Relaxed structures from a DFT study of Si at the Σ5 (210)[001] symmetric tilt grain boundary in fcc Ir

They can include metastable forms and reference structures, such as a clean host or a free molecule. Learned potentials proposed many of the starting structures, and made any amorphous part.

A periodic cell (Ir150Si), relaxed in r2SCAN with the first 25 atoms held:
151
Lattice="9.6125 4.2988 0 0 8.5976 0 0 0 26.6006" pbc="T T T"
Ir 0 0.479 1.174
Ir 1.923 4.778 1.174
Ir 5.767 4.778 1.174
Ir 3.845 9.077 1.174
Ir 7.69 9.077 1.174
Ir 0 3.017 1.84
Ir 3.845 3.017 1.84
Ir 1.923 7.316 1.84
Ir 5.767 7.316 1.84
Ir 7.69 11.615 1.84
Ir 0 2.996 24.702
Ir 3.845 2.996 24.702
Ir 1.923 7.295 24.702
Ir 5.767 7.295 24.702
Ir 7.69 11.594 24.702
Ir 0 0.45 25.368
Ir 1.923 4.749 25.368
Ir 5.767 4.749 25.368
Ir 3.845 9.048 25.368
Ir 7.69 9.048 25.368
Ir 1.922 2.208 26.577
Ir 0 6.507 26.577
Ir 3.845 6.507 26.577
Ir 7.69 6.507 26.577
Ir 5.767 10.806 26.577
Ir 1.923 1.299 2.738
Ir 0 5.599 2.738
Ir 3.845 5.599 2.738
Ir 7.689 5.598 2.738
Ir 5.768 9.897 2.738
Ir 1.922 3.857 3.631
Ir 5.767 3.855 3.633
Ir 3.847 8.153 3.634
Ir 7.691 8.154 3.633
Ir 9.611 12.452 3.634
Ir 0 2.153 4.437
Ir 3.845 2.153 4.437
Ir 1.923 6.454 4.442
Ir 5.769 6.453 4.442
Ir 7.688 10.752 4.442
Ir 3.846 4.73 5.309
Ir 7.688 4.727 5.309
Ir 1.922 9.025 5.308
Ir 5.768 9.026 5.309
Ir 9.61 9.029 5.309
Ir 1.923 3.018 6.186
Ir 5.765 3.011 6.207
Ir 0 7.31 6.211
Ir 3.845 7.31 6.211
Ir 7.693 7.31 6.208
Ir 0 1.305 6.987
Ir 1.923 5.601 6.987
Ir 5.769 5.603 6.993
Ir 3.846 9.902 6.987
Ir 7.689 9.902 6.993
Ir 0.003 3.886 7.887
Ir 3.844 3.886 7.887
Ir 7.69 3.883 7.888
Ir 1.923 8.182 7.889
Ir 5.769 8.182 7.888
Ir 1.923 2.168 8.713
Ir 0 6.457 8.765
Ir 3.845 6.458 8.766
Ir 7.7 6.455 8.754
Ir 5.758 10.754 8.754
Ir -0.001 0.457 9.561
Ir 1.923 4.757 9.574
Ir 5.764 4.753 9.577
Ir 3.847 9.055 9.561
Ir 7.694 9.052 9.577
Ir 1.923 7.303 10.443
Ir 5.795 7.302 10.432
Ir 7.662 11.601 10.433
Ir 0.003 3.021 10.459
Ir 3.843 3.021 10.459
Ir 1.922 1.335 11.291
Ir 3.856 5.578 11.367
Ir 7.675 5.587 11.374
Ir 5.783 9.886 11.373
Ir 9.602 9.876 11.367
Ir 3.925 8.112 12.035
Ir 9.533 12.41 12.035
Ir 5.768 3.828 12.056
Ir 1.922 3.857 12.063
Ir 7.69 8.127 12.056
Ir 3.919 2.137 13.268
Ir 1.925 6.361 13.28
Ir 5.757 6.388 13.27
Ir 9.541 6.435 13.267
Si 1.923 8.794 13.266
Ir 7.703 10.688 13.269
Ir 1.924 3.834 14.476
Ir 5.77 3.808 14.484
Ir 3.92 8.088 14.506
Ir 7.691 8.108 14.483
Ir 9.54 12.387 14.505
Ir 3.857 5.56 15.175
Ir 7.677 5.571 15.167
Ir 5.782 9.87 15.167
Ir 9.602 9.859 15.175
Ir 1.923 1.317 15.251
Ir 0.004 3.004 16.081
Ir 3.844 3.004 16.081
Ir 1.924 7.285 16.097
Ir 5.796 7.286 16.105
Ir 7.665 11.585 16.106
Ir 0 0.436 16.977
Ir 1.924 4.736 16.964
Ir 5.766 4.733 16.961
Ir 3.848 9.034 16.977
Ir 7.694 9.032 16.961
Ir 1.923 2.147 17.828
Ir 0 6.436 17.776
Ir 3.846 6.436 17.776
Ir 7.7 6.435 17.785
Ir 5.76 10.734 17.786
Ir 0.003 3.866 18.653
Ir 3.844 3.867 18.654
Ir 7.691 3.864 18.653
Ir 1.924 8.162 18.653
Ir 5.769 8.162 18.653
Ir 5.769 5.581 19.546
Ir 7.689 9.88 19.546
Ir 0 1.283 19.552
Ir 1.923 5.579 19.551
Ir 3.845 9.88 19.551
Ir 5.766 2.988 20.331
Ir 0.002 7.287 20.328
Ir 3.846 7.287 20.328
Ir 7.694 7.287 20.331
Ir 1.924 2.996 20.354
Ir 3.847 4.707 21.231
Ir 7.689 4.704 21.231
Ir 1.922 9.002 21.233
Ir 5.768 9.003 21.231
Ir 9.611 9.006 21.231
Ir 0 2.13 22.104
Ir 3.846 2.13 22.104
Ir 1.923 6.431 22.099
Ir 5.77 6.43 22.098
Ir 7.689 10.729 22.098
Ir 1.923 3.832 22.908
Ir 5.767 3.831 22.907
Ir 3.847 8.128 22.906
Ir 7.691 8.13 22.906
Ir 9.611 12.427 22.906
Ir 1.923 1.276 23.802
Ir 0 5.576 23.801
Ir 3.845 5.576 23.801
Ir 7.689 5.575 23.801
Ir 5.768 9.874 23.801

A periodic cell (Ir149Si), relaxed in r2SCAN with the first 25 atoms held:
150
Lattice="9.6125 4.2988 0 0 8.5976 0 0 0 26.6006" pbc="T T T"
Ir 0 0.479 1.174
Ir 1.923 4.778 1.174
Ir 5.767 4.778 1.174
Ir 3.845 9.077 1.174
Ir 7.69 9.077 1.174
Ir 0 3.017 1.84
Ir 3.845 3.017 1.84
Ir 1.923 7.316 1.84
Ir 5.767 7.316 1.84
Ir 7.69 11.615 1.84
Ir 0 2.996 24.702
Ir 3.845 2.996 24.702
Ir 1.923 7.295 24.702
Ir 5.767 7.295 24.702
Ir 7.69 11.594 24.702
Ir 0 0.45 25.368
Ir 1.923 4.749 25.368
Ir 5.767 4.749 25.368
Ir 3.845 9.048 25.368
Ir 7.69 9.048 25.368
Ir 1.922 2.208 26.577
Ir 0 6.507 26.577
Ir 3.845 6.507 26.577
Ir 7.69 6.507 26.577
Ir 5.767 10.806 26.577
Ir 1.922 1.302 2.753
Ir 0 5.599 2.758
Ir 3.844 5.599 2.758
Ir 7.69 5.602 2.751
Ir 5.767 9.9 2.751
Ir 1.922 3.86 3.646
Ir 5.768 3.864 3.649
Ir 0.001 8.161 3.647
Ir 3.844 8.161 3.647
Ir 7.689 8.163 3.648
Ir 0 2.164 4.46
Ir 3.844 2.163 4.46
Ir 1.922 6.459 4.467
Ir 5.768 6.462 4.459
Ir 7.689 10.76 4.459
Ir 3.85 4.738 5.342
Ir 7.69 4.738 5.332
Ir 1.922 9.039 5.334
Ir 5.766 9.037 5.332
Ir 9.606 9.037 5.342
Ir 1.922 3.029 6.248
Ir 5.763 3.026 6.234
Ir 3.845 7.323 6.239
Ir 7.693 7.325 6.234
Ir 9.611 11.621 6.239
Ir 0.001 1.32 7.021
Ir 1.922 5.619 7.017
Ir 5.774 5.618 7.028
Ir 3.842 9.918 7.021
Ir 7.683 9.916 7.028
Ir 0.005 3.898 7.937
Ir 3.839 3.897 7.937
Ir 7.694 3.902 7.916
Ir 1.922 8.201 7.924
Ir 5.763 8.2 7.917
Ir 1.922 2.184 8.823
Ir 3.849 6.471 8.8
Ir 7.686 6.473 8.783
Ir 5.77 10.771 8.782
Ir 9.607 10.769 8.8
Ir 1.922 4.786 9.63
Ir 5.761 4.764 9.608
Ir 9.611 4.783 9.605
Ir 3.845 9.082 9.606
Ir 7.694 9.064 9.609
Ir 1.922 7.329 10.509
Ir 5.779 7.344 10.483
Ir 7.677 11.643 10.483
Ir 0.047 3.035 10.594
Ir 3.797 3.034 10.594
Ir 1.922 1.286 11.399
Ir 3.863 5.616 11.414
Ir 7.688 5.617 11.406
Ir 5.768 9.915 11.405
Ir 9.592 9.915 11.415
Si 1.922 3.966 11.979
Ir 5.773 3.859 12.075
Ir 3.863 8.159 12.069
Ir 7.683 8.159 12.076
Ir 9.593 12.459 12.069
Ir 3.871 2.067 13.308
Ir 1.922 6.36 13.262
Ir 5.78 6.391 13.284
Ir 9.588 6.366 13.307
Ir 7.675 10.691 13.284
Ir 1.922 3.786 14.301
Ir 5.773 3.818 14.475
Ir 3.849 8.105 14.471
Ir 7.686 8.117 14.475
Ir 9.611 12.403 14.471
Ir 1.922 1.271 15.122
Ir 0.005 5.568 15.111
Ir 3.841 5.568 15.11
Ir 7.69 5.572 15.136
Ir 5.769 9.87 15.137
Ir 0.015 2.99 16.004
Ir 3.83 2.989 16.003
Ir 1.923 7.279 16.038
Ir 5.769 7.29 16.047
Ir 7.689 11.589 16.047
Ir 0.005 0.432 16.936
Ir 1.922 4.723 16.9
Ir 5.769 4.733 16.936
Ir 3.841 9.029 16.936
Ir 7.688 9.031 16.937
Ir 1.923 2.139 17.732
Ir 0 6.426 17.734
Ir 3.845 6.426 17.734
Ir 7.699 6.434 17.742
Ir 5.758 10.734 17.742
Ir 0.003 3.858 18.609
Ir 3.843 3.858 18.609
Ir 7.691 3.859 18.621
Ir 1.923 8.157 18.619
Ir 5.767 8.159 18.621
Ir 0.001 1.276 19.52
Ir 1.922 5.569 19.503
Ir 5.771 5.576 19.518
Ir 3.843 9.874 19.52
Ir 7.685 9.875 19.518
Ir 1.923 2.985 20.297
Ir 5.765 2.986 20.301
Ir 0 7.281 20.297
Ir 3.846 7.281 20.297
Ir 7.693 7.285 20.301
Ir 3.845 4.701 21.204
Ir 7.69 4.701 21.207
Ir 1.922 8.999 21.205
Ir 5.766 9 21.207
Ir 9.611 9 21.204
Ir 0.001 2.128 22.082
Ir 3.844 2.128 22.082
Ir 1.922 6.423 22.072
Ir 5.769 6.426 22.081
Ir 7.689 10.726 22.082
Ir 1.922 3.828 22.89
Ir 5.767 3.83 22.89
Ir 0.001 8.127 22.889
Ir 3.845 8.127 22.889
Ir 7.69 8.129 22.891
Ir 1.922 1.272 23.785
Ir 0 5.572 23.785
Ir 3.845 5.571 23.784
Ir 7.691 5.572 23.787
Ir 5.766 9.871 23.787

A periodic cell (Ir149Si), relaxed in r2SCAN with the first 25 atoms held:
150
Lattice="9.6125 4.2988 0 0 8.5976 0 0 0 26.6006" pbc="T T T"
Ir 0 0.479 1.174
Ir 1.923 4.778 1.174
Ir 5.767 4.778 1.174
Ir 3.845 9.077 1.174
Ir 7.69 9.077 1.174
Ir 0 3.017 1.84
Ir 3.845 3.017 1.84
Ir 1.923 7.316 1.84
Ir 5.767 7.316 1.84
Ir 7.69 11.615 1.84
Ir 0 2.996 24.702
Ir 3.845 2.996 24.702
Ir 1.923 7.295 24.702
Ir 5.767 7.295 24.702
Ir 7.69 11.594 24.702
Ir 0 0.45 25.368
Ir 1.923 4.749 25.368
Ir 5.767 4.749 25.368
Ir 3.845 9.048 25.368
Ir 7.69 9.048 25.368
Ir 1.922 2.208 26.577
Ir 0 6.507 26.577
Ir 3.845 6.507 26.577
Ir 7.69 6.507 26.577
Ir 5.767 10.806 26.577
Ir 1.922 1.296 2.753
Ir 0 5.596 2.754
Ir 3.845 5.596 2.755
Ir 7.69 5.596 2.752
Ir 5.767 9.895 2.752
Ir 1.922 3.854 3.65
Ir 5.768 3.856 3.649
Ir 7.69 8.155 3.649
Ir 0 8.153 3.65
Ir 3.845 8.152 3.65
Ir 0.001 2.152 4.458
Ir 3.844 2.152 4.458
Ir 1.922 6.447 4.469
Ir 5.769 6.451 4.459
Ir 7.688 10.75 4.459
Ir 3.845 4.725 5.336
Ir 7.69 4.725 5.333
Ir 1.922 9.023 5.335
Ir 5.766 9.024 5.333
Ir 9.611 9.024 5.336
Ir 1.922 3.009 6.243
Ir 5.764 3.01 6.238
Ir -0.001 7.305 6.242
Ir 3.845 7.305 6.242
Ir 7.693 7.309 6.238
Ir 0.001 1.299 7.019
Ir 1.922 5.592 7.036
Ir 5.771 5.599 7.021
Ir 3.843 9.897 7.019
Ir 7.686 9.898 7.021
Ir 0.003 3.879 7.932
Ir 3.842 3.879 7.932
Ir 7.691 3.88 7.92
Ir 1.923 8.178 7.922
Ir 5.767 8.179 7.92
Ir 1.922 2.162 8.808
Ir -0.001 6.448 8.806
Ir 3.845 6.448 8.806
Ir 7.698 6.456 8.798
Ir 5.758 10.755 8.798
Ir 0.004 0.453 9.602
Ir 1.922 4.744 9.639
Ir 5.769 4.754 9.601
Ir 3.84 9.051 9.602
Ir 7.688 9.053 9.601
Ir 0.014 3.008 10.536
Ir 3.83 3.007 10.537
Ir 1.922 7.298 10.501
Ir 5.769 7.309 10.492
Ir 7.688 11.608 10.492
Ir 1.922 1.287 11.419
Ir 0.004 5.584 11.431
Ir 3.839 5.585 11.43
Ir 7.688 5.59 11.405
Ir 5.768 9.888 11.405
Ir 5.772 3.84 12.065
Ir 3.847 8.124 12.067
Ir 7.685 8.139 12.065
Ir 9.609 12.424 12.067
Ir 1.923 3.803 12.238
Ir 3.87 2.073 13.235
Ir 9.588 6.371 13.236
Ir 1.923 6.373 13.277
Ir 5.78 6.395 13.26
Ir 7.676 10.694 13.261
Ir 5.774 3.845 14.463
Ir 3.863 8.146 14.47
Ir 7.686 8.143 14.464
Ir 9.597 12.444 14.47
Si 1.922 3.95 14.561
Ir 1.923 1.276 15.142
Ir 3.863 5.605 15.124
Ir 7.69 5.605 15.135
Ir 5.769 9.904 15.136
Ir 9.598 9.903 15.124
Ir 0.047 3.022 15.949
Ir 3.798 3.023 15.947
Ir 1.923 7.316 16.032
Ir 5.78 7.331 16.055
Ir 7.679 11.631 16.055
Ir 0 0.469 16.933
Ir 5.762 4.748 16.929
Ir 1.923 4.771 16.909
Ir 7.696 9.048 16.929
Ir 3.846 9.067 16.932
Ir 1.923 2.167 17.718
Ir 3.851 6.454 17.739
Ir 9.608 10.752 17.739
Ir 7.687 6.456 17.757
Ir 5.772 10.755 17.757
Ir 0.006 3.881 18.604
Ir 3.841 3.881 18.604
Ir 7.695 3.885 18.624
Ir 1.923 8.184 18.616
Ir 5.765 8.183 18.624
Ir 0.002 1.301 19.518
Ir 1.922 5.599 19.523
Ir 5.774 5.598 19.51
Ir 3.843 9.899 19.518
Ir 7.684 9.897 19.511
Ir 1.923 3.009 20.291
Ir 5.765 3.005 20.305
Ir 0.001 7.302 20.3
Ir 3.846 7.302 20.299
Ir 7.694 7.304 20.305
Ir 3.851 4.717 21.198
Ir 7.691 4.718 21.208
Ir 1.922 9.018 21.205
Ir 5.766 9.016 21.208
Ir 9.607 9.016 21.198
Ir 0.001 2.142 22.08
Ir 3.845 2.142 22.08
Ir 1.923 6.436 22.073
Ir 5.768 6.439 22.082
Ir 7.689 10.739 22.081
Ir 1.922 3.836 22.894
Ir 5.769 3.84 22.89
Ir 0.001 8.138 22.891
Ir 3.845 8.137 22.892
Ir 7.689 8.139 22.891
Ir 1.922 1.278 23.785
Ir 0 5.576 23.782
Ir 3.844 5.576 23.781
Ir 7.69 5.579 23.788
Ir 5.766 9.878 23.788

A periodic cell (Ir149Si), relaxed in r2SCAN with the first 25 atoms held:
150
Lattice="9.6125 4.2988 0 0 8.5976 0 0 0 26.6006" pbc="T T T"
Ir 0 0.479 1.174
Ir 1.923 4.778 1.174
Ir 5.767 4.778 1.174
Ir 3.845 9.077 1.174
Ir 7.69 9.077 1.174
Ir 0 3.017 1.84
Ir 3.845 3.017 1.84
Ir 1.923 7.316 1.84
Ir 5.767 7.316 1.84
Ir 7.69 11.615 1.84
Ir 0 2.996 24.702
Ir 3.845 2.996 24.702
Ir 1.923 7.295 24.702
Ir 5.767 7.295 24.702
Ir 7.69 11.594 24.702
Ir 0 0.45 25.368
Ir 1.923 4.749 25.368
Ir 5.767 4.749 25.368
Ir 3.845 9.048 25.368
Ir 7.69 9.048 25.368
Ir 1.922 2.208 26.577
Ir 0 6.507 26.577
Ir 3.845 6.507 26.577
Ir 7.69 6.507 26.577
Ir 5.767 10.806 26.577
Ir 1.922 1.302 2.748
Ir 0 5.602 2.746
Ir 3.845 5.602 2.747
Ir 7.689 5.602 2.747
Ir 5.768 9.9 2.747
Ir 1.922 3.862 3.645
Ir 5.767 3.863 3.643
Ir 0 8.162 3.644
Ir 3.845 8.162 3.644
Ir 7.69 8.162 3.642
Ir 3.845 2.162 4.45
Ir 1.922 6.462 4.451
Ir 5.767 6.462 4.45
Ir 9.611 6.461 4.45
Ir 7.689 10.761 4.45
Ir 3.846 4.74 5.324
Ir 7.689 4.74 5.324
Ir 1.921 9.038 5.326
Ir 5.766 9.039 5.324
Ir 9.609 9.04 5.323
Ir 1.922 3.029 6.219
Ir 5.766 3.028 6.228
Ir 3.846 7.325 6.23
Ir 7.69 7.326 6.229
Ir 9.61 11.624 6.231
Ir 0 1.319 7.008
Ir 1.922 5.62 7.002
Ir 5.769 5.62 7.005
Ir 3.843 9.917 7.008
Ir 7.686 9.919 7.005
Ir 0.004 3.905 7.909
Ir 3.839 3.905 7.909
Ir 7.691 3.904 7.913
Ir 1.922 8.203 7.915
Ir 5.765 8.203 7.913
Ir 1.921 2.188 8.775
Ir 0.001 6.48 8.788
Ir 3.841 6.48 8.788
Ir 7.693 6.48 8.785
Ir 5.761 10.779 8.785
Ir 0.009 0.488 9.599
Ir 1.921 4.774 9.591
Ir 5.757 4.778 9.582
Ir 3.833 9.086 9.6
Ir 7.697 9.077 9.582
Ir 0.01 3.047 10.493
Ir 3.832 3.048 10.493
Ir 1.921 7.333 10.492
Ir 5.768 7.333 10.479
Ir 7.686 11.632 10.479
Ir 1.921 1.308 11.445
Ir 0 5.611 11.414
Ir 3.84 5.61 11.415
Ir 7.677 5.617 11.381
Ir 5.776 9.915 11.38
Ir 1.919 3.925 12.118
Ir 5.775 3.88 12.06
Ir 3.875 8.141 12.06
Ir 7.679 8.179 12.061
Ir 9.579 12.44 12.06
Ir 3.988 2.114 13.26
Ir 1.922 6.42 13.278
Ir 5.755 6.395 13.267
Ir 9.469 6.413 13.258
Ir 7.701 10.695 13.268
Si 1.922 1.126 13.975
Ir 1.923 3.598 14.531
Ir 5.78 3.805 14.48
Ir 0.063 8.147 14.492
Ir 3.785 8.147 14.492
Ir 7.679 8.105 14.48
Ir 0.014 5.56 15.129
Ir 3.832 5.56 15.128
Ir 7.689 5.569 15.166
Ir 5.769 9.867 15.166
Ir 3.866 2.978 16.086
Ir 1.923 7.257 16.083
Ir 5.754 7.285 16.051
Ir 9.591 7.277 16.086
Ir 7.704 11.584 16.051
Ir 1.923 4.701 16.917
Ir 5.769 4.719 16.941
Ir 7.688 9.018 16.942
Ir 0.008 0.436 16.953
Ir 3.837 9.034 16.953
Ir 3.849 6.417 17.749
Ir 9.609 10.716 17.748
Ir 1.923 2.127 17.752
Ir 7.674 6.412 17.769
Ir 5.784 10.711 17.769
Ir 0 3.848 18.636
Ir 3.846 3.848 18.636
Ir 7.697 3.852 18.636
Ir 1.923 8.158 18.617
Ir 5.762 8.15 18.636
Ir 0 1.278 19.527
Ir 1.922 5.564 19.524
Ir 5.765 5.566 19.54
Ir 3.843 9.875 19.527
Ir 7.692 9.865 19.54
Ir 1.923 2.986 20.327
Ir 5.777 2.981 20.306
Ir 0.005 7.279 20.306
Ir 3.843 7.279 20.306
Ir 7.683 7.281 20.306
Ir 3.848 4.701 21.219
Ir 7.692 4.702 21.221
Ir 1.922 9.001 21.211
Ir 5.765 9 21.221
Ir 9.609 9 21.219
Ir 0 2.127 22.094
Ir 3.846 2.127 22.094
Ir 1.923 6.427 22.085
Ir 5.768 6.425 22.09
Ir 7.69 10.724 22.091
Ir 1.923 3.825 22.89
Ir 5.767 3.828 22.898
Ir 0.001 8.126 22.895
Ir 3.845 8.126 22.895
Ir 7.69 8.127 22.898
Ir 1.922 1.272 23.796
Ir 0 5.574 23.795
Ir 3.844 5.574 23.795
Ir 7.689 5.572 23.792
Ir 5.767 9.871 23.792

A periodic cell (Ir149Si), relaxed in r2SCAN with the first 25 atoms held:
150
Lattice="9.6125 4.2988 0 0 8.5976 0 0 0 26.6006" pbc="T T T"
Ir 0 0.479 1.174
Ir 1.923 4.778 1.174
Ir 5.767 4.778 1.174
Ir 3.845 9.077 1.174
Ir 7.69 9.077 1.174
Ir 0 3.017 1.84
Ir 3.845 3.017 1.84
Ir 1.923 7.316 1.84
Ir 5.767 7.316 1.84
Ir 7.69 11.615 1.84
Ir 0 2.996 24.702
Ir 3.845 2.996 24.702
Ir 1.923 7.295 24.702
Ir 5.767 7.295 24.702
Ir 7.69 11.594 24.702
Ir 0 0.45 25.368
Ir 1.923 4.749 25.368
Ir 5.767 4.749 25.368
Ir 3.845 9.048 25.368
Ir 7.69 9.048 25.368
Ir 1.922 2.208 26.577
Ir 0 6.507 26.577
Ir 3.845 6.507 26.577
Ir 7.69 6.507 26.577
Ir 5.767 10.806 26.577
Ir 1.922 1.294 2.743
Ir 0 5.596 2.744
Ir 3.845 5.596 2.744
Ir 7.69 5.594 2.747
Ir 5.768 9.894 2.747
Ir 1.923 3.848 3.649
Ir 5.767 3.85 3.641
Ir 0.001 8.149 3.644
Ir 3.844 8.149 3.644
Ir 7.69 8.15 3.641
Ir 0 2.148 4.447
Ir 3.845 2.148 4.446
Ir 7.69 10.744 4.45
Ir 1.922 6.447 4.455
Ir 5.767 6.446 4.45
Ir 3.848 4.72 5.321
Ir 7.692 4.721 5.319
Ir 1.922 9.02 5.329
Ir 5.765 9.019 5.319
Ir 9.608 9.019 5.321
Ir 1.922 3.005 6.212
Ir 5.776 3 6.232
Ir 0.003 7.297 6.233
Ir 3.842 7.297 6.232
Ir 7.683 7.299 6.232
Ir 0.001 1.295 7.012
Ir 1.922 5.582 7.015
Ir 5.765 5.583 7
Ir 3.844 9.892 7.012
Ir 7.692 9.882 6.999
Ir 0 3.863 7.905
Ir 3.845 3.863 7.904
Ir 7.696 3.866 7.904
Ir 1.922 8.172 7.923
Ir 5.762 8.165 7.904
Ir 1.922 2.142 8.787
Ir 3.849 6.432 8.791
Ir 7.674 6.427 8.77
Ir 5.783 10.726 8.771
Ir 9.608 10.73 8.792
Ir 0.007 0.449 9.585
Ir 1.923 4.715 9.621
Ir 5.769 4.733 9.596
Ir 3.837 9.047 9.585
Ir 7.688 9.032 9.596
Ir 3.866 2.989 10.452
Ir 1.923 7.267 10.456
Ir 5.755 7.295 10.488
Ir 9.591 7.288 10.452
Ir 7.702 11.594 10.488
Ir 0.012 5.569 11.41
Ir 3.832 5.569 11.412
Ir 7.689 5.578 11.374
Ir 5.768 9.876 11.374
Ir 1.922 3.609 12.007
Ir 0.063 8.159 12.046
Ir 3.783 8.159 12.046
Ir 5.779 3.816 12.058
Ir 7.679 8.115 12.058
Si 1.922 1.136 12.559
Ir 3.987 2.117 13.28
Ir 1.923 6.415 13.261
Ir 5.758 6.392 13.275
Ir 9.469 6.416 13.28
Ir 7.7 10.692 13.274
Ir 1.922 3.913 14.422
Ir 5.778 3.868 14.479
Ir 3.876 8.13 14.477
Ir 7.68 8.168 14.479
Ir 9.582 12.429 14.478
Ir 1.922 1.3 15.095
Ir 0.002 5.601 15.127
Ir 3.843 5.601 15.126
Ir 7.68 5.607 15.159
Ir 5.778 9.905 15.158
Ir 0.011 3.037 16.047
Ir 3.834 3.037 16.046
Ir 1.923 7.322 16.047
Ir 5.769 7.322 16.06
Ir 7.688 11.621 16.06
Ir 0.01 0.474 16.938
Ir 1.922 4.761 16.947
Ir 3.834 9.072 16.938
Ir 5.759 4.765 16.956
Ir 7.698 9.063 16.956
Ir 1.922 2.174 17.764
Ir 0.002 6.465 17.752
Ir 3.842 6.465 17.752
Ir 7.694 6.465 17.755
Ir 5.762 10.764 17.754
Ir 0.005 3.89 18.631
Ir 3.841 3.89 18.631
Ir 7.693 3.889 18.628
Ir 1.923 8.188 18.626
Ir 5.766 8.188 18.628
Ir 0.001 1.302 19.53
Ir 1.922 5.603 19.537
Ir 5.77 5.603 19.534
Ir 3.843 9.9 19.53
Ir 7.687 9.902 19.534
Ir 1.923 3.011 20.32
Ir 5.767 3.009 20.31
Ir -0.001 7.307 20.308
Ir 3.847 7.307 20.308
Ir 7.691 7.308 20.31
Ir 3.846 4.721 21.217
Ir 7.689 4.721 21.216
Ir 1.922 9.019 21.214
Ir 5.767 9.02 21.216
Ir 9.61 9.021 21.216
Ir 3.846 2.142 22.09
Ir 1.922 6.442 22.089
Ir 5.768 6.441 22.09
Ir 9.611 6.441 22.09
Ir 7.689 10.741 22.09
Ir 1.922 3.84 22.894
Ir 5.768 3.84 22.897
Ir 0 8.14 22.894
Ir 3.845 8.139 22.894
Ir 7.69 8.139 22.897
Ir 1.922 1.28 23.791
Ir 0 5.581 23.793
Ir 3.845 5.58 23.793
Ir 7.689 5.58 23.792
Ir 5.768 9.879 23.792

A periodic cell (Ir149Si), relaxed in r2SCAN with the first 25 atoms held:
150
Lattice="9.6125 4.2988 0 0 8.5976 0 0 0 26.6006" pbc="T T T"
Ir 0 0.479 1.174
Ir 1.923 4.778 1.174
Ir 5.767 4.778 1.174
Ir 3.845 9.077 1.174
Ir 7.69 9.077 1.174
Ir 0 3.017 1.84
Ir 3.845 3.017 1.84
Ir 1.923 7.316 1.84
Ir 5.767 7.316 1.84
Ir 7.69 11.615 1.84
Ir 0 2.996 24.702
Ir 3.845 2.996 24.702
Ir 1.923 7.295 24.702
Ir 5.767 7.295 24.702
Ir 7.69 11.594 24.702
Ir 0 0.45 25.368
Ir 1.923 4.749 25.368
Ir 5.767 4.749 25.368
Ir 3.845 9.048 25.368
Ir 7.69 9.048 25.368
Ir 1.922 2.208 26.577
Ir 0 6.507 26.577
Ir 3.845 6.507 26.577
Ir 7.69 6.507 26.577
Ir 5.767 10.806 26.577
Ir 1.922 1.3 2.752
Ir 0 5.598 2.751
Ir 3.845 5.594 2.761
Ir 7.69 5.597 2.751
Ir 5.768 9.897 2.752
Ir 1.917 3.858 3.646
Ir 5.772 3.858 3.646
Ir 0.002 8.157 3.644
Ir 3.845 8.159 3.647
Ir 7.688 8.156 3.644
Ir -0.001 2.157 4.453
Ir 3.845 2.161 4.46
Ir 1.92 6.457 4.454
Ir 5.77 6.457 4.454
Ir 7.691 10.755 4.454
Ir 3.845 4.733 5.32
Ir 7.694 4.732 5.337
Ir 1.924 9.03 5.334
Ir 5.765 9.03 5.334
Ir 9.607 9.031 5.337
Ir 1.922 3.018 6.234
Ir 5.768 3.017 6.235
Ir 0.001 7.314 6.229
Ir 3.845 7.315 6.236
Ir 7.689 7.314 6.229
Ir -0.001 1.304 7.009
Ir 1.925 5.603 7.012
Ir 5.765 5.603 7.013
Ir 3.845 9.912 7.021
Ir 7.691 9.902 7.009
Ir 7.693 3.88 7.916
Ir 1.927 8.186 7.924
Ir 5.763 8.187 7.924
Ir 9.61 8.179 7.917
Ir 3.845 3.885 7.953
Ir 1.924 2.17 8.79
Ir 3.844 6.453 8.783
Ir 7.697 6.465 8.792
Ir 5.766 10.767 8.79
Ir 9.605 10.764 8.792
Ir 1.919 4.763 9.59
Ir 5.771 4.763 9.59
Ir 9.607 4.753 9.597
Ir 3.845 9.114 9.632
Ir 7.695 9.052 9.597
Si 3.843 2.942 10.497
Ir 0.019 3.006 10.507
Ir 1.915 7.313 10.493
Ir 5.774 7.312 10.494
Ir 7.67 11.604 10.507
Ir 1.914 1.276 11.404
Ir 0.006 5.582 11.4
Ir 3.844 5.627 11.385
Ir 7.683 5.582 11.4
Ir 5.775 9.873 11.404
Ir 2.043 3.781 12.006
Ir 5.645 3.78 12.005
Ir 3.845 8.134 12.07
Ir 7.701 8.126 12.067
Ir 9.601 12.425 12.066
Ir 3.845 2.05 13.328
Ir 1.925 6.375 13.254
Ir 5.765 6.375 13.253
Ir 9.61 6.395 13.274
Ir 7.693 10.693 13.275
Ir 1.926 3.83 14.443
Ir 5.765 3.831 14.442
Ir 0.002 8.131 14.471
Ir 3.846 8.121 14.478
Ir 7.69 8.131 14.471
Ir 1.912 1.284 15.137
Ir 0.009 5.583 15.126
Ir 3.846 5.579 15.128
Ir 7.682 5.583 15.125
Ir 5.778 9.881 15.137
Ir 0.006 3.003 16.034
Ir 3.845 2.999 16.027
Ir 1.922 7.304 16.045
Ir 5.769 7.303 16.046
Ir 7.684 11.602 16.034
Ir 1.922 4.743 16.931
Ir 5.769 4.743 16.931
Ir 9.609 4.744 16.943
Ir 3.845 9.044 16.944
Ir 7.693 9.043 16.943
Ir 1.924 2.147 17.745
Ir 3.845 6.441 17.745
Ir 7.691 6.443 17.745
Ir 5.766 10.745 17.745
Ir 9.611 10.742 17.745
Ir 0.002 3.868 18.621
Ir 3.846 3.868 18.619
Ir 7.69 3.869 18.621
Ir 1.922 8.168 18.622
Ir 5.769 8.168 18.622
Ir -0.001 1.284 19.527
Ir 1.922 5.583 19.522
Ir 5.767 5.583 19.522
Ir 3.845 9.884 19.528
Ir 7.689 9.882 19.527
Ir 1.923 2.993 20.304
Ir 5.769 2.993 20.304
Ir 0 7.291 20.304
Ir 3.846 7.291 20.303
Ir 7.692 7.291 20.304
Ir 0 4.708 21.21
Ir 3.845 4.708 21.209
Ir 7.689 4.708 21.21
Ir 1.922 9.007 21.209
Ir 5.767 9.007 21.209
Ir 0.001 2.133 22.085
Ir 3.845 2.133 22.086
Ir 1.922 6.431 22.084
Ir 5.768 6.431 22.084
Ir 7.69 10.731 22.085
Ir 1.922 3.833 22.893
Ir 5.768 3.832 22.893
Ir 0 8.132 22.892
Ir 3.845 8.132 22.892
Ir 7.69 8.132 22.892
Ir 1.922 1.275 23.789
Ir 0 5.575 23.788
Ir 3.845 5.574 23.789
Ir 7.69 5.575 23.788
Ir 5.767 9.873 23.789
